Relaxed structures from a DFT study of an O vacancy holding one H in amorphous In-Ga oxide (In:Ga = 3:1)

They can include metastable forms and reference structures, such as a clean host or a free molecule. Learned potentials proposed many of the starting structures, and made any amorphous part.

A periodic cell (Ga18HIn54O107, charge +1), relaxed in r2SCAN:
180
Lattice="13.2832 0 0 0 13.2832 0 0 0 13.2832" pbc="T T T"
O 13.159 0.374 0.037
O 6.917 4.721 0.01
O 7.963 12.45 0.044
In 10.854 2.023 0.135
In 0.681 2.581 0.103
O 4.022 4.774 0.228
O 5.095 2.292 0.298
O 13.025 5.172 0.313
O 5.701 7.511 0.308
O 12.9 11.062 0.299
O 10.29 11.433 0.251
In 12.263 7.216 0.867
O 5.207 12.667 0.944
Ga 9.341 12.726 1.233
Ga 11.363 10.139 1.331
In 3.793 1 1.404
In 9.502 5.395 1.362
O 3.069 8.779 1.45
Ga 8.364 8.851 1.475
O 2.135 12.931 1.451
O 12.268 2.8 1.583
O 10.511 0.741 1.728
O 7.452 1.557 1.667
In 6.546 3.431 1.654
O 6.807 9.79 1.663
In 2.897 10.966 1.854
O 1.739 3.144 2.039
In 0.106 12.463 1.999
O 8.626 7.152 2.099
In 5.138 8.488 2.096
In 3.241 4.753 2.197
O 12.216 8.689 2.373
O 9.733 9.649 2.412
In 13.032 4.639 2.47
O 1.449 5.843 2.532
O 11.283 5.947 2.463
In 6.412 11.672 2.459
O 8.089 4.52 2.685
O 11.724 11.422 2.77
O 4.888 3.653 2.915
O 4.037 6.604 2.927
O 4.611 10.622 2.887
O 1.179 10.836 2.862
O 8.532 12.324 2.894
In 2.145 7.739 3.049
O 3.349 1.175 3.41
In 11.555 1.826 3.373
O 13.208 0.544 3.663
In 7.913 1.022 3.693
In 10.694 7.831 3.671
In 1.457 2.046 3.846
In 7.574 6.219 3.8
O 6.255 7.92 3.856
O 6.078 13.189 3.866
In 10.027 11.21 3.997
In 13.122 9.97 4.082
O 9.718 2.094 4.165
O 12.918 3.385 4.237
O 0.694 8.09 4.411
O 3.611 8.697 4.394
Ga 4.442 0.269 4.57
Ga 4.623 7.094 4.681
O 8.838 7.739 4.835
Ga 4.438 10.308 4.787
O 7.084 2.547 4.9
O 11.256 9.568 4.902
O 6.302 10.432 4.925
In 5.208 3.567 4.993
O 5.732 5.63 4.997
Ga 7.38 8.886 5.227
O 3.712 12.006 5.235
O 11.469 6.699 5.299
H 3.364 4.107 5.435
In 8.999 3.447 5.514
O 8.738 10.373 5.515
O 8.294 5.344 5.61
O 0.445 11.226 5.712
O 10.963 12.316 5.683
O 8.232 0.218 5.899
O 1.47 1.513 5.883
O 4.552 1.635 5.854
In 13.024 13.215 5.869
In 0.084 7.057 6.078
O 11.784 1.657 6.239
O 3.457 6.83 6.212
In 7.279 11.703 6.294
In 12.514 3.643 6.425
O 0.796 5.133 6.514
In 9.8 6.598 6.558
O 6.507 7.97 6.669
O 4.277 9.823 6.708
In 10.485 10.21 6.737
In 10.073 0.582 6.935
In 6.722 1.579 6.904
Ga 2.996 1.715 6.898
O 10.52 4.448 6.885
O 6.088 3.726 7.048
In 6.536 5.832 6.97
In 2.859 5.044 7.125
Ga 3.092 8.431 7.058
O 1.277 8.629 7.083
Ga 0.651 10.377 7.313
In 3.897 11.843 7.341
O 5.835 12.841 7.265
O 8.786 2.349 7.409
O 10.177 8.35 7.705
O 3.107 3.155 8.032
O 13.095 12.794 8.003
O 3.159 0.365 8.103
O 12.573 6.865 8.104
O 7.425 10.498 8.051
O 9.893 11.708 8.139
O 8.317 6.019 8.213
O 12.276 10.053 8.159
In 5.821 9.206 8.323
O 2.049 11.086 8.27
O 4.8 5.564 8.419
O 12.915 3.727 8.583
In 9.162 4.064 8.6
Ga 11.683 8.324 8.768
O 6.168 1.685 8.925
O 3.777 8.381 8.851
Ga 0.097 5.495 9.003
In 5.409 3.573 9.107
O 10.77 0.826 9.175
O 1.997 5.412 9.19
O 4.801 11.125 9.204
In 11.625 11.992 9.232
In 1.473 13.12 9.178
Ga 8.525 11.13 9.34
In 5.816 13.032 9.523
O 6.908 8.168 9.813
O 7.901 12.8 9.825
In 12.11 2.316 9.925
In 2.09 3.305 9.93
O 7.302 4.352 9.881
Ga 7.407 6.358 9.937
In 3.854 6.586 9.985
In 3.008 10.256 10.005
O 0.844 1.632 10.07
O 10.183 3.521 10.346
O 11.553 8.406 10.548
In 9.159 0.949 10.579
O 4.073 3.411 10.714
O 12.906 5.631 10.78
O 9.421 10.536 10.801
O 2.413 12.273 10.773
O 1.449 9.344 10.964
O 12.444 11.597 11.03
O 5.699 6.321 11.13
O 8.757 6.266 11.176
O 5.324 13.279 11.517
O 4.328 9.407 11.56
O 7.938 1.981 11.85
In 8.227 4.071 11.768
O 2.975 6.801 11.813
In 9.914 7.974 11.769
In 6.286 8.557 11.813
In 12.883 9.549 11.83
O 6.701 10.616 11.76
O 10.59 0.453 12.046
O 12.286 2.824 12.003
O 1.817 3.855 12.037
In 11.435 4.784 11.988
In 1.179 5.888 12.206
Ga 8.461 10.887 12.349
In 4.888 11.445 12.354
Ga 3.701 3.163 12.505
Ga 11.786 12.363 12.601
In 1.758 12.821 12.605
In 2.609 8.73 12.66
Ga 5.441 5.811 12.904
O 8.426 8.98 12.886
In 6.599 0.806 13.029
O 2.599 1.589 12.96
O 10.6 6.395 13.045
O 0.651 7.841 13.045
O 11.31 8.935 13.136
O 2.93 11.007 13.065
O 9.809 3.837 13.224

A periodic cell (Ga18HIn54O107, charge +1), relaxed in HSE06:
180
Lattice="13.2832 0 0 0 13.2832 0 0 0 13.2832" pbc="T T T"
O 13.166 0.364 0.037
O 7.982 12.457 0.03
In 10.856 2.04 0.122
In 0.68 2.579 0.092
O 4.016 4.764 0.228
O 5.084 2.273 0.297
O 13.033 5.176 0.309
O 5.689 7.503 0.313
O 12.907 11.063 0.298
O 10.306 11.443 0.271
In 12.268 7.219 0.864
O 5.226 12.667 0.946
Ga 9.35 12.728 1.233
Ga 11.367 10.142 1.337
In 3.797 0.973 1.394
In 9.534 5.406 1.369
O 3.068 8.768 1.45
Ga 8.377 8.856 1.502
O 2.137 12.912 1.456
O 12.275 2.802 1.561
In 6.54 3.438 1.65
O 10.477 0.784 1.716
O 7.43 1.571 1.675
O 6.815 9.778 1.717
In 2.886 10.944 1.86
O 1.729 3.148 2.048
In 0.109 12.454 2.003
O 8.684 7.164 2.131
In 5.138 8.482 2.105
In 3.247 4.744 2.198
O 12.203 8.682 2.374
O 9.74 9.669 2.429
In 13.05 4.633 2.46
O 1.465 5.831 2.54
O 11.31 5.939 2.454
In 6.408 11.668 2.468
O 8.078 4.554 2.648
O 11.726 11.429 2.772
O 4.901 3.673 2.92
O 4.037 6.597 2.934
O 4.603 10.624 2.886
O 1.173 10.835 2.865
O 8.54 12.338 2.896
In 2.161 7.721 3.056
In 11.544 1.842 3.342
O 3.356 1.163 3.39
O 13.186 0.554 3.646
In 7.914 1.028 3.687
In 10.692 7.848 3.672
In 1.451 2.024 3.823
In 7.588 6.224 3.801
O 6.262 7.903 3.855
O 6.089 13.183 3.865
In 10.035 11.22 4.005
In 13.128 9.966 4.085
O 9.725 2.088 4.186
O 12.894 3.379 4.22
O 0.707 8.094 4.401
O 3.633 8.689 4.391
Ga 4.448 0.269 4.56
Ga 4.631 7.082 4.685
O 8.839 7.745 4.845
Ga 4.448 10.304 4.791
O 7.091 2.539 4.905
O 11.261 9.589 4.9
O 6.308 10.424 4.943
In 5.222 3.569 4.995
O 5.742 5.625 5.006
Ga 7.378 8.881 5.237
O 3.738 12.004 5.242
O 11.469 6.734 5.298
H 3.376 4.105 5.431
In 8.99 3.446 5.522
O 8.745 10.385 5.522
O 8.3 5.344 5.597
O 0.428 11.239 5.71
O 10.954 12.335 5.697
O 1.482 1.496 5.843
O 4.555 1.636 5.838
O 8.227 0.222 5.937
In 13.014 13.224 5.868
In 0.086 7.064 6.069
O 3.466 6.823 6.223
O 11.8 1.662 6.28
In 7.283 11.701 6.304
In 12.497 3.658 6.407
O 0.788 5.138 6.476
In 9.798 6.6 6.543
O 6.506 7.963 6.674
O 4.276 9.822 6.714
In 10.488 10.205 6.736
In 10.075 0.607 6.927
In 6.724 1.579 6.909
Ga 2.994 1.718 6.873
O 10.51 4.462 6.864
In 6.536 5.827 6.971
O 6.096 3.724 7.051
In 2.84 5.037 7.109
Ga 3.094 8.428 7.059
O 1.285 8.642 7.052
Ga 0.66 10.385 7.305
In 3.904 11.842 7.344
O 5.841 12.835 7.272
O 8.791 2.371 7.412
O 10.197 8.34 7.69
O 3.084 3.155 8.006
O 13.114 12.795 8.005
O 3.144 0.361 8.069
O 12.611 6.887 8.108
O 12.286 10.052 8.147
O 7.412 10.496 8.057
O 8.308 6.013 8.21
O 9.911 11.673 8.165
In 5.812 9.204 8.315
O 2.055 11.086 8.271
O 4.808 5.55 8.434
O 12.861 3.758 8.555
In 9.175 4.08 8.599
Ga 11.691 8.328 8.766
O 3.773 8.38 8.849
O 6.15 1.679 8.914
Ga 0.091 5.496 9.004
In 5.429 3.575 9.114
O 10.763 0.837 9.194
O 1.992 5.394 9.17
O 4.789 11.136 9.21
In 11.649 12.001 9.211
In 1.484 13.147 9.17
Ga 8.531 11.105 9.341
In 5.829 13.028 9.522
O 6.86 8.158 9.815
O 7.904 12.773 9.833
In 12.102 2.347 9.906
In 2.113 3.31 9.921
O 7.313 4.357 9.892
Ga 7.405 6.363 9.94
O 0.838 1.673 10.008
In 3.854 6.589 9.971
In 2.994 10.272 10.011
O 10.211 3.596 10.338
O 11.537 8.412 10.544
In 9.165 0.888 10.609
O 4.079 3.377 10.709
O 12.917 5.625 10.78
O 9.357 10.482 10.821
O 2.364 12.285 10.779
O 1.442 9.382 10.994
O 12.384 11.575 11.03
O 5.678 6.322 11.137
O 8.737 6.296 11.19
O 5.356 13.256 11.517
O 4.296 9.409 11.556
O 7.958 1.974 11.84
In 8.235 4.067 11.768
O 2.947 6.804 11.778
In 9.91 7.986 11.783
In 6.235 8.537 11.806
In 12.868 9.55 11.826
O 6.663 10.57 11.844
O 12.286 2.826 11.99
O 1.821 3.845 12.031
In 11.441 4.79 11.981
O 10.595 0.456 12.067
In 1.176 5.878 12.203
Ga 8.429 10.861 12.37
In 4.881 11.449 12.37
Ga 3.698 3.149 12.504
Ga 11.787 12.357 12.609
In 1.753 12.809 12.623
In 2.596 8.719 12.657
Ga 5.436 5.801 12.905
O 8.443 8.978 12.927
In 6.609 0.81 13.032
O 2.588 1.582 12.973
O 10.612 6.396 13.039
O 0.651 7.827 13.042
O 11.322 8.936 13.14
O 2.945 11.017 13.078
O 9.813 3.85 13.219
O 6.892 4.688 13.268

A periodic cell (Ga18HIn54O107, charge -1), relaxed in r2SCAN:
180
Lattice="13.2832 0 0 0 13.2832 0 0 0 13.2832" pbc="T T T"
O 13.159 0.383 0.026
O 7.966 12.463 0.046
In 10.879 2.013 0.147
In 0.709 2.627 0.088
O 6.95 4.739 0.06
O 4.056 4.771 0.248
O 13.032 5.165 0.215
O 10.282 11.451 0.238
O 5.106 2.291 0.289
O 12.883 11.063 0.286
O 5.717 7.537 0.376
In 12.279 7.209 0.799
O 5.196 12.639 0.98
Ga 9.335 12.739 1.239
In 9.504 5.393 1.33
Ga 11.347 10.134 1.284
In 3.804 1.013 1.411
Ga 8.348 8.857 1.437
O 2.145 12.95 1.419
O 2.989 8.769 1.523
O 12.269 2.81 1.602
O 10.529 0.735 1.742
O 7.447 1.546 1.69
In 6.56 3.428 1.673
O 6.791 9.803 1.651
In 2.866 10.965 1.865
O 8.55 7.133 1.999
In 0.084 12.537 1.969
O 1.721 3.175 2.053
In 5.103 8.495 2.105
In 3.227 4.783 2.184
O 1.428 5.918 2.314
O 12.206 8.699 2.298
In 13.06 4.649 2.42
O 11.302 5.96 2.42
O 9.717 9.658 2.37
In 6.378 11.635 2.522
O 8.143 4.496 2.683
O 11.713 11.441 2.742
O 4.868 3.635 2.88
O 4.559 10.545 2.932
O 1.174 10.994 2.913
O 8.515 12.327 2.896
O 4.028 6.626 2.977
In 2.118 7.685 3.189
O 3.328 1.145 3.417
In 11.567 1.862 3.424
O 13.228 0.587 3.671
In 7.894 1.016 3.709
In 10.793 7.817 3.672
In 7.622 6.234 3.75
In 1.485 2.103 3.901
O 6.257 7.952 3.856
O 6.044 13.19 3.875
In 13.08 10.09 4.045
In 10.008 11.205 3.967
O 9.698 2.11 4.147
O 12.943 3.447 4.263
O 0.564 8.225 4.367
Ga 4.408 0.253 4.597
O 3.562 8.635 4.631
Ga 4.706 7.072 4.711
O 8.893 7.749 4.75
Ga 4.451 10.27 4.844
O 7.045 2.552 4.898
O 5.848 5.598 4.882
H 1.802 6.22 4.943
O 11.236 9.589 4.858
O 6.325 10.456 4.865
In 5.131 3.579 4.979
Ga 7.441 8.904 5.187
O 11.521 6.675 5.304
O 3.712 11.971 5.265
In 8.965 3.446 5.509
O 8.745 10.38 5.514
O 8.354 5.37 5.564
O 0.455 11.222 5.743
O 10.981 12.302 5.66
O 8.23 0.208 5.869
O 1.477 1.502 5.932
O 4.542 1.619 5.869
In 13.058 13.215 5.888
In 0.191 7.006 6.012
In 2.69 4.836 6.066
O 11.752 1.634 6.158
In 7.271 11.699 6.289
O 3.898 6.68 6.433
In 12.46 3.591 6.483
In 9.834 6.581 6.557
O 6.638 8.013 6.649
In 10.522 10.22 6.711
O 0.695 5.068 6.834
O 4.388 9.828 6.774
In 10.063 0.558 6.928
In 6.688 1.592 6.888
O 10.511 4.414 6.891
In 6.57 5.87 6.906
Ga 3.013 1.794 6.957
O 6.045 3.781 7.017
Ga 3.253 8.328 7.016
O 1.436 8.563 7.028
Ga 0.745 10.275 7.277
O 5.843 12.844 7.254
O 8.761 2.329 7.393
In 3.918 11.852 7.374
O 10.204 8.361 7.657
O 3.113 3.343 7.943
O 13.1 12.888 8.026
O 3.18 0.402 8.124
O 12.647 6.916 8.062
O 12.342 10.041 8.119
O 7.437 10.55 8.071
O 9.922 11.717 8.102
O 8.366 5.979 8.185
O 2.064 11.087 8.268
In 5.896 9.182 8.352
O 12.864 3.657 8.629
In 9.158 4.043 8.616
Ga 11.707 8.314 8.728
O 5.489 5.832 8.781
O 6.049 1.71 8.872
Ga 0.171 5.458 8.874
O 3.83 8.37 8.874
In 5.419 3.648 9.06
O 10.795 0.794 9.15
O 4.815 11.161 9.241
In 11.651 11.985 9.209
In 1.499 13.119 9.186
Ga 8.535 11.243 9.328
O 1.968 5.472 9.539
In 5.811 13.072 9.539
O 7.92 12.938 9.737
O 6.976 8.195 9.846
In 2.135 3.351 9.862
O 7.354 4.235 9.893
Ga 7.225 6.29 9.861
In 12.156 2.237 9.954
In 3.875 6.559 9.99
In 3.043 10.224 9.999
O 0.924 1.638 10.101
O 10.133 3.336 10.341
O 11.485 8.458 10.496
In 9.191 1.069 10.562
O 4.112 3.481 10.696
O 12.791 5.636 10.659
O 9.45 10.702 10.787
O 2.438 12.262 10.779
O 1.459 9.364 10.953
O 12.469 11.605 11.012
O 8.673 6.233 11.109
O 5.711 6.398 11.258
O 5.327 13.276 11.541
O 4.337 9.415 11.602
In 9.87 7.908 11.714
In 8.22 4.084 11.782
In 6.3 8.552 11.822
In 12.864 9.539 11.785
O 6.71 10.633 11.753
O 7.937 1.984 11.905
O 3.006 6.826 11.852
O 10.611 0.471 12.025
O 12.308 2.801 12.009
O 1.847 3.861 12.033
In 11.456 4.76 11.967
In 1.164 5.898 11.979
Ga 8.47 10.914 12.334
In 4.888 11.434 12.368
Ga 3.712 3.19 12.485
Ga 11.782 12.36 12.577
In 1.777 12.84 12.594
In 2.587 8.722 12.688
O 8.429 8.993 12.844
O 0.602 7.835 12.914
In 6.604 0.802 13.046
O 2.619 1.609 12.963
Ga 5.465 5.835 12.982
O 10.582 6.378 13.005
O 11.275 8.93 13.079
O 2.919 10.99 13.083
O 9.837 3.826 13.205

A periodic cell (Ga18HIn54O107, charge -1), relaxed in HSE06:
180
Lattice="13.2832 0 0 0 13.2832 0 0 0 13.2832" pbc="T T T"
O 13.166 0.381 0.021
O 6.927 4.713 0.046
In 10.871 2.029 0.118
In 0.71 2.606 0.081
O 7.961 12.454 0.066
O 13.047 5.198 0.233
O 5.092 2.274 0.294
O 4.048 4.766 0.251
O 12.882 11.076 0.284
O 10.291 11.469 0.251
O 5.696 7.535 0.377
In 12.279 7.233 0.801
O 5.2 12.643 0.972
Ga 9.34 12.741 1.245
In 9.52 5.41 1.34
Ga 11.342 10.144 1.289
In 3.801 0.987 1.398
O 2.141 12.932 1.426
O 2.996 8.763 1.52
Ga 8.354 8.856 1.456
O 12.271 2.825 1.566
O 10.498 0.779 1.717
O 7.425 1.554 1.704
In 6.558 3.43 1.674
O 6.797 9.794 1.693
In 2.863 10.947 1.873
O 8.552 7.131 2.009
In 0.083 12.521 1.967
O 1.718 3.169 2.055
In 5.108 8.492 2.117
In 3.235 4.773 2.193
O 12.185 8.698 2.303
In 13.069 4.65 2.418
O 1.447 5.893 2.359
O 11.314 5.961 2.419
O 9.717 9.673 2.376
In 6.38 11.643 2.501
O 8.139 4.514 2.659
O 11.712 11.444 2.748
O 4.887 3.664 2.89
O 4.564 10.556 2.927
O 1.163 10.976 2.895
O 8.531 12.338 2.905
O 4.031 6.624 2.984
In 2.134 7.677 3.192
O 3.337 1.139 3.397
In 11.555 1.877 3.373
O 13.202 0.594 3.644
In 7.894 1.014 3.712
In 10.809 7.822 3.691
In 7.625 6.232 3.755
In 1.475 2.077 3.87
O 6.264 7.939 3.862
O 6.054 13.179 3.863
In 10.014 11.205 3.976
In 13.09 10.085 4.052
O 9.71 2.099 4.166
O 12.915 3.433 4.237
O 0.574 8.221 4.352
Ga 4.418 0.253 4.583
O 3.586 8.643 4.61
Ga 4.708 7.069 4.715
O 8.902 7.744 4.75
Ga 4.469 10.273 4.844
O 7.048 2.544 4.903
O 5.855 5.602 4.903
O 11.246 9.602 4.861
O 6.337 10.444 4.889
In 5.136 3.588 4.987
H 1.807 6.239 4.958
Ga 7.446 8.894 5.196
O 11.531 6.695 5.319
O 3.742 11.972 5.271
In 8.955 3.442 5.505
O 8.755 10.377 5.524
O 8.356 5.364 5.555
O 0.448 11.238 5.734
O 10.975 12.31 5.674
O 8.23 0.201 5.886
O 1.489 1.488 5.885
O 4.548 1.62 5.851
In 13.05 13.225 5.884
In 0.204 7.015 6.015
In 2.684 4.842 6.067
O 11.772 1.634 6.206
In 7.28 11.693 6.298
O 3.885 6.696 6.428
In 12.435 3.607 6.468
In 9.831 6.57 6.546
O 6.653 8.004 6.661
In 10.524 10.206 6.716
O 0.682 5.057 6.802
O 4.394 9.827 6.78
In 10.068 0.57 6.916
In 6.686 1.589 6.884
Ga 3.011 1.797 6.927
O 10.49 4.415 6.871
In 6.572 5.863 6.916
O 6.05 3.777 7.025
Ga 3.252 8.339 7.023
O 1.441 8.592 6.998
Ga 0.75 10.301 7.272
O 5.856 12.842 7.258
O 8.758 2.332 7.378
In 3.934 11.854 7.377
O 10.23 8.339 7.643
O 3.099 3.328 7.932
O 13.141 12.857 8.015
O 3.168 0.398 8.084
O 12.699 6.936 8.077
O 12.349 10.037 8.108
O 7.426 10.563 8.088
O 9.943 11.682 8.122
O 8.36 5.962 8.185
In 5.901 9.18 8.342
O 2.082 11.086 8.267
O 12.786 3.701 8.61
In 9.141 4.033 8.604
Ga 11.721 8.313 8.728
O 5.48 5.814 8.789
O 6.051 1.704 8.863
Ga 0.168 5.454 8.883
O 3.828 8.373 8.875
O 10.817 0.783 9.14
In 5.434 3.638 9.07
O 4.805 11.184 9.25
In 11.68 11.999 9.184
In 1.519 13.147 9.178
Ga 8.55 11.241 9.334
O 1.972 5.452 9.524
In 5.842 13.069 9.537
O 7.945 12.94 9.747
In 12.142 2.268 9.93
In 2.161 3.353 9.86
O 7.353 4.238 9.906
Ga 7.22 6.287 9.873
O 6.931 8.186 9.852
O 0.911 1.681 10.029
In 3.872 6.567 9.979
In 3.034 10.237 10
O 10.088 3.272 10.304
O 11.474 8.45 10.495
In 9.209 1.083 10.556
O 4.115 3.445 10.698
O 12.807 5.627 10.679
O 9.387 10.651 10.81
O 2.394 12.276 10.786
O 1.453 9.404 10.979
O 12.411 11.582 11.008
O 8.666 6.244 11.117
O 5.691 6.396 11.264
O 5.364 13.259 11.536
O 4.307 9.424 11.595
In 9.863 7.92 11.723
In 8.221 4.08 11.784
O 2.983 6.838 11.823
In 6.255 8.541 11.821
In 12.85 9.54 11.778
O 6.671 10.597 11.827
O 7.955 1.979 11.92
O 10.616 0.482 12.022
O 12.305 2.818 11.991
O 1.846 3.852 12.042
In 11.497 4.785 12.018
In 1.172 5.892 11.992
Ga 8.434 10.895 12.356
In 4.875 11.444 12.371
Ga 3.708 3.179 12.492
Ga 11.772 12.36 12.574
In 1.766 12.82 12.613
In 2.577 8.724 12.684
O 0.602 7.836 12.916
O 8.434 8.987 12.87
In 6.612 0.806 13.049
O 2.608 1.594 12.967
Ga 5.46 5.829 12.987
O 10.589 6.397 13.014
O 11.284 8.943 13.08
O 2.931 11 13.097
O 9.851 3.854 13.191

A periodic cell (Ga18HIn54O107, charge +1), relaxed in r2SCAN:
180
Lattice="13.2832 0 0 0 13.2832 0 0 0 13.2832" pbc="T T T"
O 13.168 0.345 0.021
O 7.966 12.468 0.015
In 10.856 2.003 0.104
In 0.698 2.596 0.08
O 6.906 4.742 0.063
O 5.107 2.311 0.259
O 3.986 4.781 0.286
O 12.879 11.026 0.306
O 10.276 11.411 0.259
O 13.148 5.209 0.421
O 5.713 7.545 0.373
In 12.251 7.204 0.843
O 5.202 12.666 0.94
Ga 9.327 12.725 1.218
In 9.467 5.387 1.324
Ga 11.367 10.114 1.319
In 3.818 1.02 1.393
Ga 8.373 8.862 1.431
O 2.141 12.951 1.444
O 12.274 2.736 1.547
O 3.083 8.794 1.456
O 6.839 9.834 1.639
O 10.514 0.722 1.709
O 7.46 1.519 1.671
In 6.589 3.401 1.658
In 2.934 11.015 1.844
O 8.559 7.141 2.013
In 0.123 12.445 1.979
O 1.726 3.203 2.056
In 5.16 8.555 2.1
In 3.279 4.665 2.279
O 11.229 5.946 2.445
O 12.23 8.668 2.364
O 9.745 9.621 2.406
In 12.881 4.564 2.455
In 6.417 11.693 2.46
O 8.124 4.492 2.688
O 1.204 10.79 2.826
O 11.741 11.406 2.768
O 4.934 3.571 2.911
O 4.62 10.62 2.898
O 8.535 12.322 2.889
O 3.882 6.56 2.958
O 1.3 5.755 3.063
In 2.142 7.873 3.069
O 3.341 1.16 3.396
In 11.543 1.745 3.354
O 13.232 0.521 3.659
In 7.914 1.012 3.715
In 10.701 7.851 3.666
In 7.583 6.224 3.751
O 6.225 7.915 3.823
In 1.461 2.046 3.865
O 6.069 13.194 3.87
H 1.248 5.618 4.029
In 10.029 11.218 3.985
In 13.111 10.026 4.081
O 9.73 2.058 4.186
O 12.854 3.325 4.212
O 0.692 8.146 4.425
O 3.622 8.685 4.412
Ga 4.428 0.263 4.574
Ga 4.625 7.074 4.669
O 8.83 7.747 4.776
Ga 4.445 10.297 4.813
O 7.091 2.549 4.914
O 5.768 5.62 4.915
O 11.26 9.582 4.901
O 6.307 10.436 4.903
In 5.206 3.557 4.993
Ga 7.393 8.9 5.199
O 3.704 11.99 5.234
O 11.455 6.727 5.3
In 9.007 3.443 5.512
O 8.744 10.385 5.5
O 8.318 5.349 5.558
O 10.972 12.346 5.648
O 0.454 11.239 5.723
O 8.226 0.219 5.901
O 1.486 1.488 5.902
O 4.551 1.626 5.853
In 13.034 13.232 5.903
In 0.034 7.145 6.112
In 2.778 4.724 6.244
O 0.736 5.169 6.175
O 11.803 1.665 6.324
O 3.57 6.743 6.269
In 7.271 11.704 6.286
In 12.48 3.672 6.41
In 9.779 6.602 6.552
O 6.55 7.993 6.635
O 4.277 9.791 6.722
In 10.488 10.237 6.73
In 10.067 0.583 6.946
In 6.715 1.585 6.905
Ga 3.018 1.734 6.933
O 10.523 4.445 6.861
In 6.588 5.859 6.906
O 6.044 3.776 7.026
Ga 3.121 8.35 7.088
O 1.308 8.629 7.085
O 5.816 12.834 7.239
Ga 0.664 10.379 7.32
In 3.889 11.829 7.341
O 8.776 2.358 7.415
O 10.189 8.364 7.669
O 3.087 3.307 7.906
O 7.432 10.502 8.036
O 13.085 12.775 8.032
O 3.179 0.38 8.129
O 12.604 6.879 8.13
O 9.898 11.758 8.1
O 8.36 6.003 8.187
O 12.279 10.052 8.153
In 5.846 9.181 8.332
O 2.053 11.096 8.276
O 13.014 3.829 8.554
In 9.186 4.08 8.61
O 5.456 5.825 8.75
Ga 11.665 8.335 8.761
O 6.028 1.71 8.868
O 3.784 8.359 8.875
In 5.449 3.65 9.083
Ga 0.157 5.578 9.101
O 10.785 0.845 9.199
O 4.797 11.128 9.203
In 1.472 13.133 9.18
Ga 8.497 11.219 9.303
In 11.598 11.99 9.267
O 2.012 5.499 9.373
In 5.752 13.066 9.498
O 7.858 12.907 9.691
In 2.115 3.393 9.83
O 6.935 8.19 9.828
In 12.157 2.358 9.859
O 7.379 4.247 9.885
Ga 7.219 6.303 9.861
O 0.885 1.693 10.002
In 3.872 6.55 9.991
In 3.012 10.244 10
O 10.321 3.586 10.296
O 11.489 8.433 10.535
In 9.166 0.921 10.588
O 4.087 3.529 10.682
O 12.88 5.712 10.847
O 9.474 10.782 10.762
O 2.422 12.279 10.765
O 1.443 9.337 10.963
O 12.469 11.579 11.038
O 8.645 6.246 11.14
O 5.696 6.374 11.256
O 5.327 0.001 11.51
O 4.342 9.428 11.569
In 9.879 7.877 11.744
O 6.73 10.616 11.736
In 8.184 4.106 11.792
In 6.3 8.543 11.812
In 12.87 9.526 11.827
O 7.976 1.99 11.862
In 11.403 4.741 11.918
O 3.026 6.824 11.862
O 12.312 2.822 11.991
O 1.826 3.858 12.015
O 10.587 0.42 12.055
In 1.226 5.897 12.188
Ga 8.488 10.906 12.322
In 4.912 11.439 12.332
Ga 3.693 3.201 12.474
Ga 11.788 12.336 12.601
In 1.78 12.836 12.593
In 2.618 8.748 12.659
O 8.454 8.993 12.837
In 6.606 0.815 13.008
O 2.611 1.609 12.961
Ga 5.411 5.844 12.994
O 10.617 6.336 13.01
O 0.672 7.843 13.071
O 11.289 8.893 13.123
O 2.94 11.018 13.061
O 9.803 3.814 13.204
